Relaxed structures: Cmcm TlI(010) on Pm-3m BaSnO3(110)

4 cells of TlI(010) on 4 of BaSnO3(110), with [10-1] along [1-11]; the film is strained by +3.5% and −3.0% in the plane and +0.1% along its normal. The learned potential PET-MAD placed the film on the substrate, for up to three pairs of terminations. DFT then relaxed up to 6 Å on each side of the interface, with the rest of the substrate held and the rest of the film rigid, and the same atoms of each slab alone.

The strained slab of Cmcm TlI(010) alone (24 I and 24 Tl atoms), relaxed in r2SCAN+rVV10:
48
Lattice="4.1233 5.8312 0 -12.3698 5.8312 0 0 0 30.24" pbc="T T F"
Tl -0.079 0.679 6.926
Tl -6.263 3.594 6.927
Tl -1.109 4.957 6.924
Tl -7.294 7.874 6.931
I -3.238 2.049 7.151
I 2.052 3.59 7.152
I -9.422 4.966 7.153
I -4.132 6.505 7.151
I -0.074 0.658 10.201
I -6.258 3.576 10.201
I -1.108 4.989 10.2
I -7.292 7.907 10.204
Tl -3.185 2.083 10.487
Tl 2.003 3.566 10.489
Tl -9.369 5.001 10.489
Tl -4.181 6.483 10.488
Tl -0.588 2.82 13.258
Tl -6.773 5.736 13.258
Tl -1.619 7.194 13.258
Tl -7.803 10.109 13.258
I -3.681 4.28 13.641
I 1.473 5.738 13.641
I -9.866 7.196 13.641
I -4.712 8.654 13.641
I -0.59 2.82 16.597
I -6.775 5.735 16.597
I -1.621 7.193 16.597
I -7.806 10.109 16.597
Tl -3.68 4.276 16.979
Tl 1.474 5.734 16.979
Tl -9.865 7.192 16.979
Tl -4.711 8.649 16.979
Tl -0.078 0.631 19.732
Tl -6.263 3.547 19.732
Tl -1.109 5.005 19.732
Tl -7.293 7.92 19.732
I -3.167 2.096 20.071
I 1.987 3.554 20.071
I -9.352 5.012 20.071
I -4.198 6.469 20.071
I -0.076 0.638 23.058
I -6.261 3.554 23.058
I -1.106 5.012 23.058
I -7.291 7.928 23.058
Tl -3.166 2.093 23.374
Tl 1.988 3.551 23.374
Tl -9.351 5.008 23.374
Tl -4.197 6.466 23.374
